Relaxed crystal structures

SrIBr (Pnma), relaxed in r2SCAN:
{"group": "Pnma", "cell": {"a": 8.51, "b": 4.867, "c": 9.82}, "sites": [["Sr", "4c", 0.2746, 0.25, 0.1263], ["Br", "4c", 0.1446, 0.25, 0.4348], ["I", "4c", 0.0266, 0.25, 0.8322]]}

BaIBr (Pnma), relaxed in r2SCAN:
{"group": "Pnma", "cell": {"a": 8.784, "b": 5.109, "c": 10.147}, "sites": [["Ba", "4c", 0.2709, 0.25, 0.1244], ["Br", "4c", 0.1436, 0.25, 0.4338], ["I", "4c", 0.0282, 0.25, 0.8306]]}

CsIBr (I4/mmm), relaxed in r2SCAN:
{"group": "I4/mmm", "cell": {"a": 5.02, "c": 23.842}, "sites": [["Cs", "4e", 0, 0, 0.3431], ["Br", "4e", 0, 0, 0.1908], ["I", "4e", 0, 0, 0.0592]]}

CsIBr (I4/mmm), relaxed in r2SCANh:
{"group": "I4/mmm", "cell": {"a": 5.02, "c": 23.877}, "sites": [["Cs", "4e", 0, 0, 0.3419], ["Br", "4e", 0, 0, 0.1902], ["I", "4e", 0, 0, 0.0585]]}

FrIBr (I4/mmm), relaxed in r2SCAN:
{"group": "I4/mmm", "cell": {"a": 5.126, "c": 23.927}, "sites": [["Fr", "4e", 0, 0, 0.3445], ["Br", "4e", 0, 0, 0.1903], ["I", "4e", 0, 0, 0.059]]}

FrAtBr (I4/mmm), relaxed in r2SCAN:
{"group": "I4/mmm", "cell": {"a": 5.153, "c": 24.54}, "sites": [["Fr", "4e", 0, 0, 0.3413], ["Br", "4e", 0, 0, 0.1909], ["At", "4e", 0, 0, 0.0608]]}

ZnIBr (I-42d), relaxed in r2SCAN:
{"group": "I-42d", "cell": {"a": 11.518, "c": 23.539}, "sites": [["Zn", "16e", 0.1092, 0.1328, 0.0607], ["I", "16e", 0.2655, 0.0256, -0.0004], ["Br", "8c", 0, 0, 0.1204], ["Br", "8d", 0.2268, 0.25, 0.125]]}

MgIBr (I4122), relaxed in r2SCAN:
{"group": "I4_122", "cell": {"a": 8.016, "c": 16.304}, "sites": [["Mg", "8d", 0.1539, 0.1539, 0], ["I", "8e", -0.1869, 0.1869, 0], ["Br", "8f", 0.3112, 0.25, 0.125]]}

FrAtBr (P4mm), relaxed in r2SCAN:
{"group": "P4mm", "cell": {"a": 5.162, "c": 26.097}, "sites": [["Br", "1a", 0, 0, 0], ["At", "1a", 0, 0, 0.1258], ["At", "1a", 0, 0, 0.2399], ["Br", "1a", 0, 0, 0.3585], ["Fr", "1a", 0, 0, 0.4991], ["Br", "1a", 0, 0, 0.6396], ["At", "1a", 0, 0, 0.7642], ["At", "1a", 0, 0, 0.8773], ["Fr", "1b", 0.5, 0.5, 0.0248], ["Fr", "1b", 0.5, 0.5, 0.34], ["Br", "1b", 0.5, 0.5, 0.4819], ["Fr", "1b", 0.5, 0.5, 0.674]]}
